Relaxed structures from a DFT study of a free-standing 0.69 nm thick (100) film of NbAs (I41md); 4 atomic layers

They can include metastable forms, forms that only their symmetry keeps from distorting, and reference structures, such as a clean host or a free molecule. Many lattices were held, and may come from another functional.

A film (8 As and 8 Nb atoms), relaxed in PBEsol:
16
Lattice="3.4692 0 0 0 11.7848 0 0 0 20.2" pbc="T T F"
As 0 9.97 7.354
As 1.735 1.248 7.492
Nb 1.735 5.481 7.749
Nb 0 3.149 7.816
Nb 1.735 8.791 8.948
Nb 0 0.084 9.075
As 0 6.743 9.196
As 1.735 3.848 9.604
As 0 9.741 10.596
As 1.735 0.851 11.004
Nb 1.735 5.976 11.125
Nb 0 2.899 11.252
Nb 1.735 9.041 12.384
Nb 0 11.373 12.451
As 0 7.14 12.708
As 1.735 4.077 12.846

A film (8 As and 8 Nb atoms), relaxed in r2SCAN:
16
Lattice="3.4692 0 0 0 11.7848 0 0 0 20.2" pbc="T T F"
As 0 9.95 7.317
As 1.735 1.242 7.424
Nb 1.735 5.481 7.719
Nb 0 3.158 7.778
Nb 1.735 8.804 8.94
Nb 0 0.069 9.033
As 0 6.749 9.19
As 1.735 3.862 9.589
As 0 9.754 10.611
As 1.735 0.856 11.01
Nb 1.735 5.961 11.167
Nb 0 2.912 11.26
Nb 1.735 9.05 12.422
Nb 0 11.374 12.481
As 0 7.134 12.776
As 1.735 4.058 12.883

A film (8 As and 8 Nb atoms, net moment 0.6 μB), relaxed in r2SCAN:
16
Lattice="3.4692 0 0 0 11.7848 0 0 0 20.2" pbc="T T F"
As 0 9.95 7.317
As 1.735 1.242 7.424
Nb 1.735 5.481 7.72
Nb 0 3.159 7.777
Nb 1.735 8.805 8.941
Nb 0 0.068 9.033
As 0 6.749 9.189
As 1.735 3.861 9.589
As 0 9.753 10.611
As 1.735 0.856 11.011
Nb 1.735 5.96 11.167
Nb 0 2.913 11.259
Nb 1.735 9.052 12.423
Nb 0 11.373 12.48
As 0 7.134 12.776
As 1.735 4.057 12.883
